Relaxed point defects in PbSc2Se4 (P2/m)

Each is one defect in a periodic cell, named by the atoms that it adds and removes. Nearby atoms may have rearranged, and its site needn't be the most stable one. Unless it was free, the lattice is the bulk crystal's, which may come from another functional.

One Se vacancy (Pb8Sc16Se31, charge +2), relaxed in r2SCAN:
55
Lattice="-4.5855 7.9059 -7.0791 -4.5855 -7.9059 -7.0791 -13.4303 0 0.0044" pbc="T T T"
Se -14.724 -2.023 -12.16
Se -14.726 2.018 -12.163
Se -7.942 -1.926 -12.141
Se -11.402 -0.002 -12.135
Se -7.948 1.923 -12.136
Sc -13.611 -0.002 -10.666
Sc -6.885 -3.95 -10.615
Sc -10.289 -1.998 -10.64
Sc -10.289 1.994 -10.637
Sc -6.885 3.948 -10.619
Sc -16.813 -2.27 -10.47
Sc -16.81 2.268 -10.472
Sc -7.127 -0.001 -10.437
Se -15.957 -0.002 -9.354
Se -19.158 1.943 -9.156
Se -9.101 -3.947 -9.143
Se -12.541 -1.977 -9.1
Se -19.163 -1.947 -9.15
Se -9.194 -0.002 -9.054
Se -12.544 1.975 -9.098
Se -9.1 3.945 -9.141
Se -15.731 -4.074 -9.024
Se -15.732 4.072 -9.023
Pb -4.611 -3.969 -7.051
Pb -11.284 -3.927 -7.104
Pb -18.001 -0.001 -7.07
Pb -11.282 3.926 -7.104
Pb -11.415 -0.001 -7.041
Pb -4.614 3.966 -7.049
Se -6.803 -3.954 -5.073
Se -10.108 -1.957 -5.103
Se -3.374 -1.98 -5.094
Se -6.768 -0.002 -5.059
Se -10.108 1.954 -5.103
Se -3.372 1.977 -5.094
Se -6.803 3.951 -5.074
Se -13.486 -3.976 -5.014
Se -13.547 -0.002 -5.02
Se -13.484 3.972 -5.01
Sc -8.965 -3.909 -3.565
Sc -5.647 -1.989 -3.569
Sc -8.991 -0.002 -3.577
Sc -5.647 1.986 -3.572
Sc -8.965 3.905 -3.564
Sc -12.358 -1.929 -3.53
Sc -2.288 -0.002 -3.531
Sc -12.359 1.926 -3.53
Se -14.634 -1.978 -1.99
Se -7.893 -1.963 -2.001
Se -11.2 -0.001 -2.039
Se -4.517 -0.001 -2.013
Se -14.634 1.975 -1.989
Se -7.889 1.96 -2.002
Pb -6.559 -0.001 -0.129
Pb -0.035 -0.002 -0.019

One Sc vacancy (Pb8Sc15Se32, charge -3), relaxed in r2SCAN:
55
Lattice="-4.5855 7.9059 -7.0791 -4.5855 -7.9059 -7.0791 -13.4303 0 0.0044" pbc="T T T"
Pb -22.442 0.004 -13.974
Pb -16.004 -0.001 -13.999
Se -14.661 -1.992 -12.162
Se -7.996 -2.02 -12.166
Se -18.074 0.001 -12.155
Se -14.664 1.994 -12.161
Se -8.002 2.028 -12.162
Se -11.381 0 -12.107
Sc -6.884 -3.902 -10.62
Sc -17.007 -1.943 -10.63
Sc -10.171 -1.944 -10.607
Sc -13.596 0.001 -10.617
Sc -17.011 1.943 -10.63
Sc -10.175 1.947 -10.607
Sc -20.3 3.903 -10.616
Se -15.805 -3.966 -9.147
Se -9.1 -3.962 -9.1
Se -19.18 -2.027 -9.074
Se -12.519 -1.992 -9.076
Se -15.807 0.002 -9.123
Se -9.11 0.002 -9.085
Se -19.186 2.023 -9.07
Se -12.522 1.992 -9.076
Se -15.802 3.967 -9.149
Se -9.091 3.965 -9.107
Pb -4.738 -0.001 -7.257
Pb -11.181 0.002 -7.235
Pb -11.299 -3.952 -7.078
Pb -4.586 -3.953 -7.082
Pb -18.016 3.955 -7.077
Pb -11.297 3.953 -7.079
Se -13.498 -3.945 -5.056
Se -10.114 -1.966 -5.087
Se -3.389 -1.975 -5.089
Se -10.113 1.967 -5.087
Se -3.385 1.974 -5.089
Se -6.797 -3.939 -5.011
Se -13.519 0.001 -5.007
Se -6.805 0.002 -5.038
Se -13.506 3.944 -5.048
Se -6.8 3.94 -5.008
Sc -9.006 -3.931 -3.539
Sc -12.398 -1.963 -3.532
Sc -5.619 -1.963 -3.549
Sc -9.005 0.001 -3.54
Sc -2.294 0.001 -3.542
Sc -12.394 1.963 -3.53
Sc -5.615 1.964 -3.549
Sc -9.008 3.932 -3.538
Se -4.499 0.001 -2.07
Se -14.628 -1.973 -1.991
Se -7.9 -1.964 -1.99
Se -11.205 -0.001 -2.043
Se -14.624 1.977 -1.992
Se -7.897 1.967 -1.99

One Pb vacancy (Pb7Sc16Se32, charge -2), relaxed in r2SCAN:
55
Lattice="-4.5855 7.9059 -7.0791 -4.5855 -7.9059 -7.0791 -13.4303 0 0.0044" pbc="T T T"
Se -14.685 -1.969 -12.152
Se -14.684 1.97 -12.153
Se -7.971 -1.964 -12.126
Se -18.075 0.001 -12.11
Se -11.358 0.001 -12.096
Se -7.971 1.964 -12.132
Sc -16.957 -1.974 -10.596
Sc -10.22 -1.943 -10.634
Sc -20.321 0.005 -10.638
Sc -13.515 -0.002 -10.63
Sc -10.22 1.943 -10.636
Sc -16.959 1.977 -10.596
Se -15.8 -3.963 -9.13
Se -9.108 -3.961 -9.12
Se -19.2 -1.988 -9.056
Se -15.786 0.003 -9.128
Se -9.07 0.001 -9.088
Se -19.199 1.988 -9.056
Se -15.805 3.966 -9.129
Se -9.106 3.965 -9.127
Se -12.5 -1.991 -9.043
Se -12.503 1.994 -9.046
Pb -4.591 -4.177 -7.086
Pb -11.296 -3.961 -7.08
Pb -18.016 0.002 -7.082
Pb -11.3 0.002 -7.078
Pb -11.295 3.965 -7.082
Pb -4.587 4.18 -7.082
Se -10.096 -1.992 -5.114
Se -3.402 -1.986 -5.108
Se -13.527 -0.001 -5.077
Se -10.097 1.996 -5.112
Se -3.402 1.989 -5.11
Se -13.487 -3.96 -5.041
Se -6.799 -3.964 -5.028
Se -6.813 0.002 -5.033
Se -13.49 3.964 -5.04
Se -6.796 3.965 -5.033
Sc -5.643 -1.972 -3.565
Sc -5.641 1.978 -3.565
Sc -15.719 -3.952 -3.543
Sc -9.01 -3.951 -3.538
Sc -12.379 -1.94 -3.526
Sc -15.709 0.001 -3.524
Sc -9.081 0.002 -3.528
Sc -12.38 1.943 -3.526
Sc -15.723 3.953 -3.542
Sc -9.004 3.956 -3.539
Se -11.24 0.002 -2.064
Se -4.521 0.002 -2.055
Se -14.63 -1.959 -2.034
Se -7.915 -1.969 -2.004
Se -14.631 1.967 -2.038
Se -7.913 1.972 -2.006
Pb -6.714 0.001 0

One Pb vacancy (Pb7Sc16Se32, charge -1, atomic moments summing to 0.7 μB), relaxed in r2SCAN:
55
Lattice="-4.5855 7.9059 -7.0791 -4.5855 -7.9059 -7.0791 -13.4303 0 0.0044" pbc="T T T"
Se -14.693 -1.966 -12.142
Se -7.974 -1.962 -12.114
Se -18.069 0.002 -12.102
Se -11.362 0 -12.085
Se -14.691 1.967 -12.141
Se -7.974 1.963 -12.12
Sc -16.956 -1.975 -10.594
Sc -10.226 -1.946 -10.632
Sc -20.317 0.004 -10.631
Sc -13.519 -0.002 -10.619
Sc -10.225 1.946 -10.634
Sc -16.957 1.977 -10.594
Se -15.804 -3.964 -9.132
Se -9.111 -3.965 -9.123
Se -19.189 -1.987 -9.053
Se -15.797 0.001 -9.122
Se -9.074 0.001 -9.092
Se -19.189 1.989 -9.052
Se -15.807 3.966 -9.131
Se -9.11 3.966 -9.126
Se -12.492 -1.996 -9.042
Se -12.493 1.998 -9.045
Pb -4.589 -4.186 -7.086
Pb -11.296 -3.966 -7.078
Pb -18.016 0.002 -7.081
Pb -11.299 0.001 -7.08
Pb -11.296 3.971 -7.082
Pb -18.016 4.189 -7.078
Se -10.106 -1.995 -5.114
Se -3.412 -1.985 -5.112
Se -13.523 0.002 -5.073
Se -10.106 1.999 -5.115
Se -3.411 1.989 -5.112
Se -13.484 -3.963 -5.039
Se -6.796 -3.963 -5.028
Se -6.802 0.003 -5.038
Se -13.486 3.969 -5.039
Se -6.795 3.966 -5.03
Sc -5.645 -1.974 -3.568
Sc -5.643 1.979 -3.568
Sc -15.72 -3.952 -3.543
Sc -9.008 -3.951 -3.538
Sc -12.373 -1.943 -3.528
Sc -15.713 0 -3.53
Sc -9.077 0.003 -3.54
Sc -12.375 1.948 -3.529
Sc -15.722 3.954 -3.542
Sc -9.005 3.955 -3.539
Se -11.236 0.003 -2.076
Se -4.528 0.001 -2.062
Se -14.627 -1.961 -2.045
Se -7.907 -1.964 -2.017
Se -14.627 1.966 -2.05
Se -7.905 1.968 -2.016
Pb -6.714 0 0

One interstitial Se atom (Pb8Sc16Se33, charge -2), loosely relaxed in r2SCAN:
57
Lattice="-4.5855 7.9059 -7.0791 -4.5855 -7.9059 -7.0791 -13.4303 0 0.0044" pbc="T T T"
Se -14.721 -1.974 -12.266
Se -11.325 0.045 -12.27
Se -21.246 -1.975 -12.222
Se -14.697 1.953 -12.141
Se -7.96 1.955 -12.131
Se -18.065 -0.061 -12.014
Sc -10.134 -1.975 -10.831
Sc -13.54 -0.011 -10.749
Sc -16.894 -1.975 -10.555
Sc -6.872 -0.016 -10.553
Sc -10.228 1.938 -10.636
Sc -6.867 -3.933 -10.549
Sc -6.874 3.876 -10.485
Sc -16.865 1.848 -10.428
Se -12.337 -1.98 -9.474
Se -9.11 -3.908 -9.197
Se -9.113 -0.043 -9.195
Se -12.521 1.974 -9.164
Se -15.814 4.025 -9.221
Se -15.666 -3.866 -9.051
Se -15.67 -0.085 -9.051
Se -9.12 3.91 -9.064
Se -19.185 -1.973 -9.001
Se -5.769 -5.841 -8.891
Se -5.768 1.889 -8.889
Pb -11.362 -7.829 -7.066
Pb -11.632 -3.874 -7.074
Pb -11.631 -0.077 -7.066
Pb -11.362 3.876 -7.063
Pb -17.893 3.96 -7.127
Pb -17.949 -3.912 -6.987
Pb -4.522 -0.041 -6.981
Se -13.518 -1.976 -6.522
Se -10.047 -1.975 -5.162
Se -6.737 3.909 -5.193
Se -10.111 1.999 -5.061
Se -3.367 2 -5.055
Se -6.744 -3.927 -5.031
Se -6.745 -0.027 -5.028
Se -3.334 -1.978 -4.931
Se -13.477 4.012 -4.934
Se -13.606 -4.433 -4.834
Se -13.593 0.478 -4.829
Sc -12.548 -1.979 -3.962
Sc -8.956 3.965 -3.677
Sc -9.028 -3.942 -3.593
Sc -9.031 -0.009 -3.583
Sc -5.637 2.016 -3.561
Sc -5.639 -1.976 -3.474
Sc -2.286 0.071 -3.418
Sc -12.278 2.11 -3.344
Se -11.226 -0.068 -2.133
Se -7.929 1.981 -2.09
Se -14.577 -1.977 -2.035
Se -7.917 -1.978 -1.985
Se -4.531 0.046 -1.99
Pb -13.307 -0.005 -0.044

One interstitial Se atom (Pb8Sc16Se33, charge -1, atomic moments summing to 0.7 μB), relaxed in r2SCAN:
57
Lattice="-4.5855 7.9059 -7.0791 -4.5855 -7.9059 -7.0791 -13.4303 0 0.0044" pbc="T T T"
Se -21.295 -1.975 -12.202
Se -14.702 -1.975 -12.228
Se -11.346 0.029 -12.224
Se -14.677 1.97 -12.163
Se -7.989 1.938 -12.142
Se -18.076 -0.074 -12.034
Sc -10.166 -1.975 -10.776
Sc -13.554 -0.007 -10.711
Sc -6.87 -3.933 -10.569
Sc -16.898 -1.975 -10.556
Sc -6.876 -0.018 -10.569
Sc -10.235 1.945 -10.623
Sc -16.873 1.872 -10.495
Sc -6.893 3.885 -10.539
Se -12.376 -1.977 -9.353
Se -9.105 -3.916 -9.162
Se -9.109 -0.035 -9.16
Se -15.825 4.01 -9.225
Se -15.702 -3.896 -9.062
Se -15.703 -0.054 -9.062
Se -12.51 1.962 -9.116
Se -9.106 3.92 -9.082
Se -19.19 -1.974 -9.009
Se -19.191 1.925 -8.962
Pb -11.354 -7.861 -7.059
Pb -11.423 -3.879 -7.094
Pb -11.438 -0.077 -7.082
Pb -11.353 3.907 -7.058
Pb -17.938 3.968 -7.122
Pb -4.549 -3.931 -7.015
Pb -4.549 -0.021 -7.013
Se -13.51 -1.995 -6.227
Se -10.002 -1.975 -5.129
Se -10.091 1.985 -5.085
Se -3.398 2.019 -5.067
Se -6.76 3.926 -5.146
Se -13.635 -4.468 -4.999
Se -6.755 -3.941 -5.023
Se -3.375 -1.978 -4.981
Se -6.754 -0.012 -5.022
Se -13.623 0.509 -4.993
Se -13.489 4.029 -4.956
Sc -12.459 -1.976 -3.834
Sc -9.004 -3.949 -3.564
Sc -9.006 0 -3.561
Sc -8.971 3.962 -3.633
Sc -5.649 -1.976 -3.483
Sc -2.303 0.068 -3.472
Sc -5.646 2.01 -3.549
Sc -12.288 2.084 -3.416
Se -14.585 -1.975 -2.083
Se -11.238 -0.052 -2.141
Se -7.919 -1.976 -1.973
Se -4.518 0.037 -2.008
Se -7.921 1.992 -2.04
Se -14.605 2.029 -1.885
Pb -13.351 -0.011 -0.041

One interstitial Sc atom (Pb8Sc17Se32, charge +3), relaxed in r2SCAN:
57
Lattice="-4.5855 7.9059 -7.0791 -4.5855 -7.9059 -7.0791 -13.4303 0 0.0044" pbc="T T T"
Pb -15.789 -0.028 -14.073
Se -7.98 -1.978 -12.188
Se -8.016 1.965 -12.21
Se -14.645 -1.977 -11.966
Se -17.997 0.004 -12.03
Se -11.4 -0.036 -11.989
Se -14.664 1.924 -11.981
Sc -20.293 0.013 -10.672
Sc -10.142 -1.977 -10.577
Sc -10.231 1.978 -10.567
Sc -13.52 -3.953 -10.472
Sc -16.941 -1.979 -10.517
Sc -13.526 -0.001 -10.47
Sc -16.882 1.862 -10.461
Sc -13.615 3.942 -10.459
Se -9.019 -3.956 -9.11
Se -19.25 -1.976 -9.081
Se -9.017 0.002 -9.112
Se -19.228 2.018 -9.143
Se -15.917 3.966 -9.123
Se -9.064 3.987 -9.146
Se -12.456 1.986 -8.934
Se -15.777 -3.879 -8.843
Se -12.51 -1.977 -8.773
Se -15.777 -0.076 -8.837
Pb -4.913 -4.021 -7.056
Pb -4.918 0.064 -7.053
Pb -4.668 3.985 -7.07
Pb -4.669 7.872 -7.07
Pb -11.006 -4.024 -6.992
Pb -10.996 0.071 -6.997
Pb -11.203 3.98 -6.998
Sc -14.618 -1.975 -6.925
Se -13.582 -3.862 -5.266
Se -16.826 -1.974 -5.262
Se -13.578 -0.086 -5.267
Se -3.432 1.985 -5.127
Se -10.071 -1.976 -4.983
Se -13.413 3.952 -4.954
Se -6.87 -3.954 -4.937
Se -6.868 0 -4.941
Se -10.083 2.026 -4.901
Se -6.811 3.99 -4.912
Sc -2.34 -3.964 -3.595
Sc -12.405 -1.975 -3.589
Sc -2.344 0.011 -3.592
Sc -15.708 3.939 -3.592
Sc -5.735 -1.975 -3.47
Sc -5.649 1.975 -3.487
Sc -9.025 0.012 -3.379
Sc -12.306 2.082 -3.394
Se -14.669 -1.977 -2.1
Se -4.479 -0.033 -2.065
Se -14.641 1.935 -2.063
Se -11.327 -0.012 -2.045
Se -7.909 -1.977 -1.863
Se -7.872 1.969 -1.856

One interstitial Sc atom (Pb8Sc17Se32, charge +2, atomic moments summing to 0.7 μB), loosely relaxed in r2SCAN:
57
Lattice="-4.5855 7.9059 -7.0791 -4.5855 -7.9059 -7.0791 -13.4303 0 0.0044" pbc="T T T"
Pb -15.798 -0.023 -14.077
Se -7.98 -1.975 -12.179
Se -8.016 1.964 -12.204
Se -14.664 -1.976 -11.974
Se -18.009 -0.012 -12.029
Se -11.4 -0.027 -11.994
Se -14.655 1.922 -12.006
Sc -20.292 0.018 -10.662
Sc -10.167 -1.974 -10.574
Sc -10.234 1.977 -10.565
Sc -13.538 -3.941 -10.464
Sc -16.932 -1.976 -10.487
Sc -13.547 -0.014 -10.452
Sc -16.903 1.902 -10.503
Sc -13.614 3.934 -10.466
Se -9.027 -3.954 -9.107
Se -19.25 -1.977 -9.071
Se -9.027 0.002 -9.106
Se -19.233 2.022 -9.124
Se -15.899 3.974 -9.116
Se -9.061 3.974 -9.14
Se -15.785 -3.907 -8.852
Se -15.79 -0.047 -8.854
Se -12.457 1.987 -8.934
Se -12.489 -1.984 -8.789
Pb -4.891 -4.018 -7.052
Pb -4.899 0.069 -7.052
Pb -4.659 3.977 -7.064
Pb -4.667 7.876 -7.059
Pb -11.015 -4.031 -6.988
Sc -14.633 -1.971 -6.97
Pb -11.016 0.068 -6.992
Pb -11.211 3.977 -7.006
Se -3.404 -1.969 -5.252
Se -13.552 -3.889 -5.237
Se -13.56 -0.058 -5.237
Se -3.43 1.985 -5.122
Se -10.069 -1.978 -4.987
Se -6.86 -3.954 -4.944
Se -6.863 0.001 -4.936
Se -10.079 2.027 -4.923
Se -13.421 3.96 -4.946
Se -6.816 3.984 -4.917
Sc -15.75 -3.945 -3.608
Sc -12.406 -1.976 -3.602
Sc -2.331 -0.005 -3.598
Sc -15.713 3.938 -3.585
Sc -5.711 -1.982 -3.471
Sc -5.647 1.978 -3.486
Sc -9.031 0.015 -3.384
Sc -12.317 2.048 -3.424
Se -14.65 -1.978 -2.087
Se -4.479 -0.027 -2.06
Se -14.639 1.936 -2.051
Se -11.319 -0.018 -2.036
Se -7.909 -1.977 -1.876
Se -7.872 1.967 -1.862

One interstitial Pb atom (Pb9Sc16Se32, charge +4), relaxed in r2SCAN:
57
Lattice="-4.5855 7.9059 -7.0791 -4.5855 -7.9059 -7.0791 -13.4303 0 0.0044" pbc="T T T"
Se -14.696 -1.994 -12.153
Se -8.001 -1.953 -12.215
Se -18.141 -0.02 -12.191
Se -21.295 2.123 -12.201
Se -11.377 0.023 -12.117
Se -14.689 1.893 -12.13
Sc -17.006 -1.957 -10.695
Sc -10.237 -1.944 -10.627
Sc -13.557 -0.049 -10.619
Sc -6.923 0.003 -10.643
Sc -10.3 1.987 -10.606
Sc -16.909 1.573 -10.55
Sc -6.931 3.954 -10.307
Se -16.116 3.96 -9.452
Se -15.914 -3.943 -9.195
Se -9.103 0.05 -9.169
Se -9.046 -3.947 -9.149
Se -19.269 -1.958 -9.147
Se -12.557 2.01 -9.086
Se -9.158 3.958 -9.087
Se -12.491 -2.019 -9.021
Se -15.759 -0.152 -9.037
Se -19.208 1.88 -9.02
Pb -5.117 -3.946 -7.175
Pb -4.634 -7.87 -7.065
Pb -10.965 -3.945 -7.128
Pb -11.247 0.034 -7.109
Pb -4.621 -0.03 -7.061
Pb -11.321 3.961 -7.06
Pb -4.708 3.96 -6.998
Pb -14.894 -3.976 -6.661
Se -16.702 -2.119 -5.117
Se -10.109 -1.879 -5.054
Se -13.553 0.04 -5.113
Se -10.112 2.007 -5.072
Se -3.419 1.966 -5.136
Se -13.516 3.962 -5.058
Se -6.885 -3.946 -5.035
Se -6.787 -0.01 -5.037
Se -6.791 3.96 -5.041
Se -13.075 -3.95 -4.441
Sc -9.033 -3.944 -3.566
Sc -2.341 0.009 -3.567
Sc -12.42 1.973 -3.615
Sc -15.745 3.961 -3.632
Sc -8.954 3.96 -3.59
Sc -5.708 -1.977 -3.528
Sc -12.324 -1.559 -3.476
Sc -8.967 0.058 -3.542
Sc -5.653 1.961 -3.549
Se -4.518 -0.034 -2.089
Se -14.679 1.971 -2.068
Se -7.968 -1.995 -2.006
Se -14.623 -1.869 -1.953
Se -11.177 0.165 -1.962
Se -7.912 2.032 -1.94
Pb -6.661 -0.015 -0.027

One interstitial Pb atom (Pb9Sc16Se32, charge +2), relaxed in r2SCAN:
57
Lattice="-4.5855 7.9059 -7.0791 -4.5855 -7.9059 -7.0791 -13.4303 0 0.0044" pbc="T T T"
Se -7.94 -1.98 -12.221
Se -7.987 1.991 -12.196
Se -14.676 -1.982 -12.138
Se -18.071 0.006 -12.109
Se -11.371 -0.008 -12.118
Se -14.679 1.961 -12.132
Sc -10.162 -1.98 -10.678
Sc -20.293 0.009 -10.668
Sc -16.959 -1.98 -10.632
Sc -13.551 0.001 -10.635
Sc -16.951 1.97 -10.619
Sc -10.237 1.972 -10.62
Sc -13.614 3.936 -10.565
Sc -6.923 3.945 -10.608
Se -9.045 -3.951 -9.156
Se -9.048 -0.01 -9.154
Se -15.812 -3.96 -9.094
Se -19.227 -1.981 -9.102
Se -12.418 -1.981 -9.076
Se -15.809 -0.001 -9.083
Se -19.224 1.988 -9.106
Se -15.84 3.943 -9.13
Se -9.103 3.955 -9.125
Se -12.487 1.953 -9.046
Pb -11.067 -4.005 -7.084
Pb -4.823 -4.005 -7.077
Pb -14.66 -1.986 -7.08
Pb -11.071 0.046 -7.087
Pb -4.82 0.043 -7.079
Pb -11.295 3.957 -7.076
Pb -4.593 3.958 -7.088
Pb -11.296 7.898 -7.075
Se -13.507 -3.962 -5.073
Se -10.094 -1.982 -5.053
Se -3.474 -1.978 -5.087
Se -13.507 -0.002 -5.074
Se -10.098 1.987 -5.054
Se -3.404 1.952 -5.113
Se -6.845 -3.951 -5.006
Se -6.841 -0.01 -5.009
Se -13.481 3.94 -5.031
Se -6.784 3.955 -5.043
Sc -15.706 3.938 -3.591
Sc -8.964 3.943 -3.557
Sc -12.366 -1.978 -3.528
Sc -5.729 -1.98 -3.483
Sc -9.026 0.01 -3.489
Sc -2.333 -0.001 -3.529
Sc -12.37 1.969 -3.542
Sc -5.655 1.974 -3.542
Se -14.644 -1.982 -2.019
Se -11.251 0.005 -2.05
Se -4.517 -0.007 -2.048
Se -14.638 1.961 -2.024
Se -7.904 1.992 -1.969
Se -7.952 -1.978 -1.941
Pb -0.009 -0.013 -0.01

One interstitial Pb atom (Pb9Sc16Se32, charge +3, atomic moments summing to 0.7 μB), relaxed in r2SCAN:
57
Lattice="-4.5855 7.9059 -7.0791 -4.5855 -7.9059 -7.0791 -13.4303 0 0.0044" pbc="T T T"
Se -14.69 -1.952 -12.214
Se -7.981 -1.939 -12.192
Se -7.927 2.085 -12.157
Se -11.371 0.027 -12.117
Se -18.125 0.094 -12.146
Se -14.688 1.959 -12.115
Sc -17.003 -1.876 -10.752
Sc -10.242 -1.958 -10.634
Sc -13.572 -0.025 -10.631
Sc -6.902 0.025 -10.621
Sc -10.282 1.98 -10.587
Sc -13.659 3.96 -10.551
Sc -16.881 1.827 -10.493
Sc -6.895 3.956 -10.323
Se -15.938 -3.935 -9.42
Se -9.1 0.025 -9.15
Se -9.052 -3.947 -9.137
Se -19.243 -1.952 -9.149
Se -12.515 -2.023 -9.063
Se -15.779 -0.105 -9.086
Se -12.518 1.969 -9.064
Se -15.846 3.961 -9.103
Se -9.147 3.958 -9.08
Se -19.2 1.923 -8.986
Pb -5.177 -3.944 -7.158
Pb -4.606 -7.881 -7.06
Pb -11.032 -3.945 -7.11
Pb -11.272 -0.005 -7.097
Pb -4.591 -0.02 -7.056
Pb -11.333 3.959 -7.076
Pb -4.581 3.96 -7.032
Pb -15.108 -4.001 -6.733
Se -3.324 -2.09 -5.09
Se -13.531 -0.072 -5.063
Se -10.104 1.969 -5.13
Se -3.397 1.95 -5.113
Se -13.529 3.963 -5.075
Se -6.767 3.96 -5.063
Se -6.885 -3.947 -5
Se -10.106 -1.944 -5.032
Se -6.782 -0.015 -5.038
Se -13.315 -3.946 -4.696
Sc -12.413 1.898 -3.667
Sc -8.981 0.038 -3.552
Sc -5.656 1.973 -3.556
Sc -15.74 3.961 -3.624
Sc -8.955 3.964 -3.649
Sc -5.686 -1.972 -3.515
Sc -2.317 -0.015 -3.549
Sc -12.295 -1.807 -3.414
Se -4.511 -0.014 -2.076
Se -14.653 1.964 -2.07
Se -7.923 -1.956 -1.99
Se -11.193 0.124 -2.002
Se -7.935 2.041 -1.982
Se -14.613 -1.911 -1.916
Pb -6.686 0.023 -0.02

Se in place of one Sc atom (Pb8Sc15Se33, charge -1), loosely relaxed in r2SCAN:
56
Lattice="-4.5855 7.9059 -7.0791 -4.5855 -7.9059 -7.0791 -13.4303 0 0.0044" pbc="T T T"
Pb -15.787 -0.027 -14.096
Se -7.971 -1.994 -12.23
Se -11.505 -0.068 -12.219
Se -14.635 -1.916 -12.054
Se -18.017 -0.016 -12.139
Se -14.638 1.991 -12.058
Se -10.587 1.903 -10.914
Sc -20.309 0.046 -10.752
Sc -13.605 -3.938 -10.58
Sc -16.933 -1.967 -10.61
Sc -10.223 -2.001 -10.642
Sc -16.953 1.978 -10.608
Sc -13.508 0.124 -10.436
Sc -13.581 3.898 -10.43
Se -9.184 0.082 -9.346
Se -9.185 3.842 -9.345
Se -9.07 -3.947 -9.166
Se -15.812 -3.953 -9.102
Se -19.262 -1.943 -9.121
Se -15.865 -0.016 -9.094
Se -19.254 1.975 -9.123
Se -15.89 3.992 -9.09
Se -12.451 -1.972 -9.027
Se -13.134 1.999 -8.404
Pb -11.303 0.098 -7.168
Pb -11.276 3.875 -7.185
Pb -17.914 -7.849 -7.058
Pb -4.624 -0.004 -7.127
Pb -4.656 3.961 -7.112
Pb -17.955 -4.003 -7.036
Pb -11.207 -3.915 -7.022
Se -16.391 -5.924 -5.442
Se -13.436 -3.933 -5.057
Se -6.932 -3.942 -5.096
Se -3.394 -1.964 -5.147
Se -10.081 1.983 -5.052
Se -3.396 1.978 -5.121
Se -10.058 -2.012 -4.989
Se -13.485 -0.003 -5.043
Se -6.816 -0.013 -5.042
Se -13.472 3.972 -5.038
Se -6.827 3.954 -5.037
Sc -15.746 -3.999 -3.654
Sc -5.651 -1.987 -3.567
Sc -15.693 -0.003 -3.578
Sc -12.359 1.985 -3.554
Sc -5.648 1.97 -3.554
Sc -15.68 3.956 -3.583
Sc -12.364 -1.969 -3.547
Sc -9.005 0.005 -3.511
Se -4.492 -0.023 -2.088
Se -14.673 -2.003 -2.045
Se -11.219 0.011 -2.038
Se -14.628 1.977 -2.024
Se -7.875 1.981 -1.967
Se -7.875 -1.958 -1.941

Se in place of one Sc atom (Pb8Sc15Se33, charge -3), loosely relaxed in r2SCAN:
56
Lattice="-4.5855 7.9059 -7.0791 -4.5855 -7.9059 -7.0791 -13.4303 0 0.0044" pbc="T T T"
Pb -9.158 -0.042 -14.078
Pb -15.871 -0.023 -14.009
Se -17.923 0.022 -12.194
Se -14.632 -2.016 -12.136
Se -11.376 -0.071 -12.059
Se -14.614 1.983 -12.118
Se -7.732 0.472 -11.759
Sc -16.983 -1.952 -10.667
Sc -9.892 1.796 -10.666
Sc -13.634 -3.999 -10.562
Sc -13.558 -0.01 -10.565
Sc -16.948 1.954 -10.61
Sc -13.552 3.936 -10.553
Sc -10.211 -2.032 -10.521
Sc -20.207 4.033 -10.489
Se -19.276 -1.895 -9.253
Se -9.083 -4.048 -9.063
Se -15.869 -3.943 -9.103
Se -15.801 -0.015 -9.1
Se -19.188 1.985 -9.106
Se -12.4 1.955 -9.099
Se -15.773 3.946 -9.065
Se -9.035 3.918 -9.074
Se -12.549 -2.044 -9.024
Se -9.184 -0.157 -8.876
Pb -4.97 -3.768 -7.323
Pb -4.692 -0.01 -7.209
Pb -11.287 -0.041 -7.144
Pb -11.249 3.902 -7.083
Pb -4.682 3.851 -7.136
Pb -11.256 -3.975 -7.028
Se -16.734 -5.168 -5.328
Se -3.401 -1.925 -5.104
Se -3.425 1.929 -5.126
Se -13.498 3.915 -5.058
Se -3.532 5.65 -5.11
Se -13.416 -3.899 -4.987
Se -10.075 -1.991 -5.028
Se -6.81 -0.044 -5.008
Se -10.111 1.933 -5.044
Se -6.839 3.887 -4.957
Se -6.769 -4.004 -4.944
Se -13.514 -0.007 -4.927
Sc -2.332 -0.01 -3.581
Sc -15.736 3.947 -3.575
Sc -12.327 -1.964 -3.475
Sc -5.604 -2.007 -3.527
Sc -8.995 -0.02 -3.488
Sc -5.644 1.924 -3.527
Sc -12.377 1.971 -3.504
Se -4.477 -0.031 -2.06
Se -14.608 -1.934 -1.956
Se -11.193 0.012 -1.984
Se -14.657 1.984 -2.005
Se -7.868 -1.985 -1.944
Se -7.898 1.944 -1.942
